Relaxed structures: monolayer PtTe2 on ZrSiTe

The learned potential PET-MAD placed the sheet on the contact. DFT then relaxed the sheet and the contact's outer planes.

The sheet on a slab of the contact (Pt12Si24Te48Zr24), relaxed in r2SCAN+rVV10:
108
Lattice="-11.8758 0 0 3.9586 -13.713 0 0 0 27.4078" pbc="T T F"
Te 1.649 -12.57 6.999
Te -6.598 -11.428 6.999
Te -2.969 -10.285 6.999
Te 0.66 -9.142 6.999
Te -7.587 -7.999 6.999
Te -3.959 -6.856 6.999
Te -0.33 -5.714 6.999
Te -8.577 -4.571 6.999
Te -4.948 -3.428 6.999
Te -1.319 -2.285 6.999
Te -9.567 -1.143 6.999
Te -5.938 0 6.999
Zr -4.288 -12.57 8.372
Zr -0.66 -11.428 8.372
Zr 2.969 -10.285 8.372
Zr -5.278 -9.142 8.372
Zr -1.649 -7.999 8.372
Zr 1.979 -6.856 8.372
Zr -6.268 -5.714 8.372
Zr -2.639 -4.571 8.372
Zr 0.99 -3.428 8.372
Zr -7.257 -2.285 8.372
Zr -3.629 -1.143 8.372
Zr 0 0 8.372
Si -6.104 -13.138 10.483
Si -0.166 -13.144 10.522
Si -2.477 -12.002 10.48
Si 3.462 -11.999 10.523
Si -4.788 -10.858 10.521
Si 1.153 -10.86 10.48
Si -7.093 -9.712 10.485
Si -1.159 -9.716 10.518
Si -9.4 -8.569 10.52
Si -3.466 -8.571 10.481
Si -5.774 -7.428 10.522
Si 0.165 -7.428 10.476
Si -8.079 -6.285 10.482
Si -2.146 -6.286 10.519
Si -10.387 -5.139 10.517
Si -4.452 -5.142 10.485
Si -6.758 -3.997 10.521
Si -0.823 -3.996 10.479
Si -9.07 -2.854 10.48
Si -3.133 -2.857 10.523
Si -11.379 -1.712 10.521
Si -5.443 -1.717 10.484
Si -7.752 -0.571 10.52
Si -1.815 -0.571 10.483
Zr 1.647 -12.573 12.631
Zr -6.6 -11.427 12.635
Zr -2.978 -10.289 12.622
Zr 0.659 -9.145 12.615
Zr -7.582 -7.998 12.632
Zr -3.963 -6.857 12.631
Zr -0.326 -5.711 12.615
Zr -8.568 -4.566 12.623
Zr -4.947 -3.428 12.635
Zr -1.318 -2.283 12.631
Zr -9.563 -1.138 12.627
Zr -5.943 -0.004 12.628
Te -7.918 -13.706 14.017
Te -4.292 -12.574 14.013
Te -0.675 -11.438 13.983
Te 2.949 -10.276 14.003
Te -5.283 -9.146 14.024
Te -1.647 -8.011 13.966
Te -9.899 -6.844 13.969
Te -6.263 -5.71 14.025
Te -2.619 -4.579 14
Te -10.871 -3.417 13.982
Te -7.253 -2.283 14.015
Te -3.628 -1.15 14.02
Te -7.792 -4.029 17.541
Te -9.755 -0.578 17.518
Te -5.793 -0.553 17.498
Te -1.819 -0.57 17.539
Te -7.75 -10.85 17.599
Te -3.795 -10.823 17.553
Te 0.187 -10.82 17.592
Te 2.132 -7.454 17.645
Te -5.792 -7.43 17.592
Te -1.82 -7.41 17.625
Te -3.831 -4.003 17.551
Te 0.132 -4.042 17.581
Pt -3.811 -13.137 18.918
Pt 0.149 -13.142 18.932
Pt -9.758 -2.863 18.942
Pt -5.811 -2.844 18.921
Pt -7.76 -13.155 18.959
Pt -5.77 -9.71 18.995
Pt -1.817 -9.708 18.992
Pt 2.153 -9.726 19.041
Pt -7.763 -6.282 19.002
Pt -3.816 -6.271 18.993
Pt 0.154 -6.291 19.037
Pt -1.845 -2.86 18.95
Te -1.835 -12.018 20.348
Te -7.786 -1.698 20.329
Te -3.838 -1.707 20.33
Te -5.772 -12.018 20.367
Te 2.132 -12.047 20.387
Te -7.731 -8.568 20.43
Te -3.796 -8.561 20.4
Te 0.16 -8.591 20.436
Te -9.733 -5.118 20.405
Te -5.796 -5.099 20.376
Te -1.843 -5.121 20.396
Te 0.141 -1.727 20.355
